Relaxed structures: Fd-3m TiW(100) [bcc (100)] on C2/c Lu2SiO5(10-1)

4 cells of TiW(100) on 1 of Lu2SiO5(10-1), with [001] along [010]; the film is strained by +3.5% and −3.4% in the plane and +0.2% along its normal. The learned potential PET-MAD placed the film on the substrate, for up to three pairs of terminations. DFT then relaxed up to 6 Å on each side of the interface, with the rest of the substrate held and the rest of the film rigid, and the same atoms of each slab alone.

The interface (32 Lu, 80 O, 16 Si, 32 Ti and 32 W atoms), relaxed in r2SCAN+rVV10:
192
Lattice="6.5639 0 0 0 12.253 0 0 0 46.08" pbc="T T F"
O 2.829 3.029 7.076
O 0.461 9.154 7.065
O 1.713 0.48 7.224
O 1.578 6.607 7.225
Lu 1.611 4.588 7.803
Lu 1.675 10.714 7.803
Si 2.514 1.693 7.923
Si 0.772 7.82 7.917
O 6.145 4.114 8.024
O 3.705 10.239 8.027
O 3.861 1.162 8.725
O 5.988 7.288 8.716
Lu 5.845 2.132 8.781
Lu 4.001 8.257 8.781
O 1.479 2.293 9.094
O 1.802 8.423 9.093
O 3.683 6.1 9.455
O 6.165 12.227 9.452
Lu 5.706 5.306 9.778
Lu 4.143 11.431 9.781
O 1.338 5.066 9.965
O 1.948 11.191 9.966
O 5.825 3.161 10.6
O 4.019 9.286 10.601
Si 2.68 5.697 10.665
Si 0.605 11.823 10.663
Lu 1.616 2.904 11.173
Lu 1.667 9.032 11.171
O 3.259 4.393 11.424
O 0.022 10.518 11.421
O 0.929 0.799 11.633
O 2.354 6.926 11.633
O 5.606 5.614 12.062
O 4.241 11.74 12.063
O 3.314 1.993 12.342
O 6.532 8.121 12.344
Lu 4.964 3.484 12.552
Lu 4.882 9.611 12.552
O 0.643 3.15 13.043
O 2.638 9.276 13.043
Si 3.89 0.679 13.096
Si 5.956 6.806 13.096
Lu 0.818 1.051 13.802
Lu 2.464 7.177 13.802
O 5.199 1.282 13.883
O 4.647 7.409 13.883
O 2.813 0.205 14.214
O 0.469 6.331 14.214
O 2.813 5.099 14.441
O 0.469 11.226 14.441
O 5.199 4.022 14.772
O 4.647 10.148 14.772
Lu 0.818 4.253 14.854
Lu 2.464 10.38 14.854
O 0.643 2.154 15.612
Si 3.89 4.625 15.559
O 2.638 8.281 15.612
Si 5.956 10.751 15.559
Lu 4.964 1.82 16.104
Lu 4.882 7.946 16.104
O 3.32 3.302 16.312
O 6.526 9.429 16.312
O 4.265 5.84 16.552
O 5.581 11.967 16.552
O 0.983 4.529 17.035
O 2.299 10.656 17.035
O 3.244 0.941 17.276
O 0.038 7.067 17.276
Lu 1.6 2.423 17.484
Lu 1.682 8.55 17.484
O 5.92 2.089 17.976
Si 0.608 5.745 18.028
O 3.926 8.215 17.976
Si 2.674 11.871 18.028
Lu 4.1 6.117 18.734
Lu 5.746 12.243 18.734
O 1.365 0.222 18.816
O 1.917 6.348 18.816
O 6.095 5.27 19.147
O 3.751 11.397 19.147
O 3.751 4.038 19.373
O 6.095 10.165 19.373
O 1.365 2.961 19.705
O 1.917 9.087 19.705
Lu 5.746 3.192 19.786
Lu 4.1 9.319 19.786
O 5.92 1.093 20.544
Si 2.674 3.564 20.492
O 3.926 7.22 20.544
Si 0.608 9.69 20.492
Lu 1.7 6.895 21.043
Lu 1.576 0.762 21.073
O 3.254 2.242 21.24
O 0.01 8.332 21.179
O 2.292 4.771 21.508
O 0.961 10.883 21.537
O 5.681 3.434 21.95
O 4.165 9.534 21.958
O 3.298 12.113 22.129
O 0.052 5.972 22.325
Lu 4.894 7.422 22.347
Lu 4.964 1.319 22.37
O 2.6 7.204 22.949
Si 3.904 10.818 22.873
O 0.722 1.059 23.025
Si 5.885 4.655 22.961
O 4.476 5.293 23.508
O 5.278 11.443 23.509
Lu 2.24 5.196 23.725
Lu 0.855 11.287 23.813
O 0.647 9.082 24.111
O 2.979 10.507 24.196
O 0.206 4.304 24.294
O 5.061 1.953 24.426
O 2.616 3.169 24.397
O 4.747 7.997 24.421
Lu 2.605 8.361 24.755
Lu 0.692 2.129 24.923
Si 6.088 8.558 25.147
Si 3.803 2.514 25.281
O 0.225 0.14 25.634
Lu 4.931 5.773 25.65
O 2.858 6.33 25.617
Lu 4.714 11.764 25.686
O 3.095 1.108 25.797
O 0.053 7.205 25.883
O 5.661 9.853 26
O 4.418 3.703 26.231
Ti 2.652 6.824 27.595
Ti 2.697 0.66 27.709
Ti 5.894 3.624 27.819
W 6.384 0.693 27.889
Ti 6.277 9.874 27.875
W 2.802 9.827 28.05
W 2.962 3.772 28.085
W 6.33 6.803 28.057
Ti 4.533 11.432 29.237
Ti 4.486 5.316 29.341
W 4.503 2.138 29.408
Ti 1.224 2.225 29.355
W 1.215 5.228 29.439
W 4.524 8.311 29.357
W 1.23 11.402 29.45
Ti 1.241 8.3 29.467
Ti 2.848 3.72 30.94
Ti 2.925 9.868 30.942
W 2.869 0.66 30.959
Ti 6.143 0.652 30.971
W 6.137 3.707 30.991
W 2.875 6.779 30.996
Ti 6.125 6.79 30.988
W 6.128 9.862 30.979
W 1.22 2.187 32.581
Ti 4.505 2.206 32.564
Ti 1.23 5.256 32.585
W 4.502 5.251 32.578
W 1.234 8.326 32.592
Ti 4.507 8.322 32.579
Ti 1.231 11.376 32.581
W 4.514 11.384 32.578
Ti 2.869 0.659 34.158
W 6.15 0.659 34.158
W 2.869 3.722 34.158
Ti 6.15 3.722 34.158
Ti 2.869 6.786 34.158
W 6.15 6.786 34.158
W 2.869 9.849 34.158
Ti 6.15 9.849 34.158
W 4.509 2.189 35.727
W 1.227 5.253 35.727
W 4.509 8.316 35.727
W 1.227 11.379 35.727
Ti 1.224 2.189 35.763
Ti 4.506 5.252 35.763
Ti 1.224 8.315 35.763
Ti 4.506 11.378 35.763
W 2.868 0.656 37.344
W 6.15 3.719 37.344
W 2.868 6.783 37.344
W 6.15 9.846 37.344
Ti 6.148 0.656 37.358
Ti 2.866 3.719 37.358
Ti 6.148 6.782 37.358
Ti 2.866 9.846 37.358
W 1.227 2.185 38.698
W 4.509 5.248 38.698
W 1.227 8.312 38.698
W 4.509 11.375 38.698
Ti 4.509 2.197 38.944
Ti 1.226 5.26 38.944
Ti 4.509 8.323 38.944
Ti 1.226 11.387 38.944

The strained slab of Fd-3m TiW(100) [bcc (100)] alone (32 Ti and 32 W atoms), relaxed in r2SCAN+rVV10:
64
Lattice="6.5639 0 0 0 12.253 0 0 0 25.6" pbc="T T F"
Ti 2.845 0.662 7.289
Ti 6.134 3.732 7.289
Ti 2.851 6.79 7.29
Ti 6.141 9.863 7.289
W 6.14 0.652 7.519
W 2.849 3.724 7.519
W 6.137 6.78 7.519
W 2.845 9.852 7.519
Ti 1.21 2.192 8.793
W 4.492 2.192 8.835
W 1.21 5.256 8.841
Ti 4.492 5.256 8.794
Ti 1.21 8.32 8.793
W 4.492 8.319 8.834
W 1.21 11.382 8.844
Ti 4.492 11.383 8.793
W 2.851 0.662 10.414
Ti 6.131 0.663 10.386
Ti 2.852 3.724 10.385
W 6.133 3.724 10.413
W 2.852 6.788 10.413
Ti 6.132 6.789 10.385
Ti 2.853 9.85 10.386
W 6.133 9.851 10.414
W 1.211 2.193 12.015
Ti 4.492 2.193 12.021
Ti 1.21 5.256 12.02
W 4.493 5.256 12.015
W 1.211 8.319 12.015
Ti 4.492 8.319 12.021
Ti 1.21 11.383 12.019
W 4.493 11.383 12.015
Ti 2.851 0.661 13.591
W 6.133 0.661 13.591
W 2.851 3.724 13.591
Ti 6.133 3.724 13.591
Ti 2.851 6.787 13.591
W 6.133 6.787 13.591
W 2.851 9.851 13.591
Ti 6.133 9.851 13.591
Ti 1.206 2.191 15.196
W 4.491 2.191 15.16
W 1.21 5.255 15.16
Ti 4.489 5.254 15.196
Ti 1.206 8.317 15.196
W 4.491 8.318 15.16
W 1.21 11.381 15.16
Ti 4.489 11.38 15.196
W 2.851 0.658 16.777
Ti 6.131 0.658 16.791
Ti 2.849 3.721 16.791
W 6.133 3.721 16.777
W 2.851 6.784 16.777
Ti 6.131 6.784 16.791
Ti 2.849 9.848 16.791
W 6.133 9.848 16.777
W 1.21 2.187 18.131
W 4.492 5.25 18.131
W 1.21 8.314 18.131
W 4.492 11.377 18.131
Ti 4.491 2.199 18.377
Ti 1.209 5.262 18.377
Ti 4.491 8.325 18.377
Ti 1.209 11.389 18.377
